Relaxed structures: SrRu2BGe2

In SrRu2BGe2, every Sr atom was replaced by Ca, Ba or La. Each began in the structure of SrRu2BGe2, and the atoms and the lattice relaxed within its symmetry.

SrRu2BGe2 (P4/mmm), relaxed in AM05 (VASP):
{"group": "P4/mmm", "cell": {"a": 4.153, "c": 5.638}, "sites": [["B", "1b", 0, 0, 0.5], ["Ge", "2h", 0.5, 0.5, 0.2327], ["Ru", "2e", 0, 0.5, 0.5], ["Sr", "1a", 0, 0, 0]]}

SrRu2BGe2 (P4/mmm), relaxed in SOGGA (VASP):
{"group": "P4/mmm", "cell": {"a": 4.145, "c": 5.602}, "sites": [["B", "1b", 0, 0, 0.5], ["Ge", "2h", 0.5, 0.5, 0.2315], ["Ru", "2e", 0, 0.5, 0.5], ["Sr", "1a", 0, 0, 0]]}

CaRu2BGe2 (P4/mmm), relaxed in SOGGA (VASP):
{"group": "P4/mmm", "cell": {"a": 4.118, "c": 5.457}, "sites": [["B", "1b", 0, 0, 0.5], ["Ca", "1a", 0, 0, 0], ["Ge", "2h", 0.5, 0.5, 0.2258], ["Ru", "2e", 0, 0.5, 0.5]]}

BaRu2BGe2 (P4/mmm), relaxed in SOGGA (VASP):
{"group": "P4/mmm", "cell": {"a": 4.15, "c": 6.074}, "sites": [["B", "1b", 0, 0, 0.5], ["Ba", "1a", 0, 0, 0], ["Ge", "2h", 0.5, 0.5, 0.2562], ["Ru", "2e", 0, 0.5, 0.5]]}

BaRu2BGe2 (P4/mmm), relaxed in r2SCAN (our DFT code):
{"group": "P4/mmm", "cell": {"a": 4.175, "c": 6.366}, "sites": [["B", "1b", 0, 0, 0.5], ["Ba", "1a", 0, 0, 0], ["Ge", "2h", 0.5, 0.5, 0.2681], ["Ru", "2e", 0, 0.5, 0.5]]}

LaRu2BGe2 (P4/mmm), relaxed in AM05 (VASP):
{"group": "P4/mmm", "cell": {"a": 4.152, "c": 5.565}, "sites": [["B", "1b", 0, 0, 0.5], ["Ge", "2h", 0.5, 0.5, 0.2275], ["La", "1a", 0, 0, 0], ["Ru", "2e", 0, 0.5, 0.5]]}

LaRu2BGe2 (P4/mmm), relaxed in SOGGA (VASP):
{"group": "P4/mmm", "cell": {"a": 4.144, "c": 5.538}, "sites": [["B", "1b", 0, 0, 0.5], ["Ge", "2h", 0.5, 0.5, 0.2267], ["La", "1a", 0, 0, 0], ["Ru", "2e", 0, 0.5, 0.5]]}

LaRu2BGe2 (P4/mmm), relaxed in r2SCAN (our DFT code):
{"group": "P4/mmm", "cell": {"a": 4.182, "c": 5.618}, "sites": [["B", "1b", 0, 0, 0.5], ["Ge", "2h", 0.5, 0.5, 0.228], ["La", "1a", 0, 0, 0], ["Ru", "2e", 0, 0.5, 0.5]]}
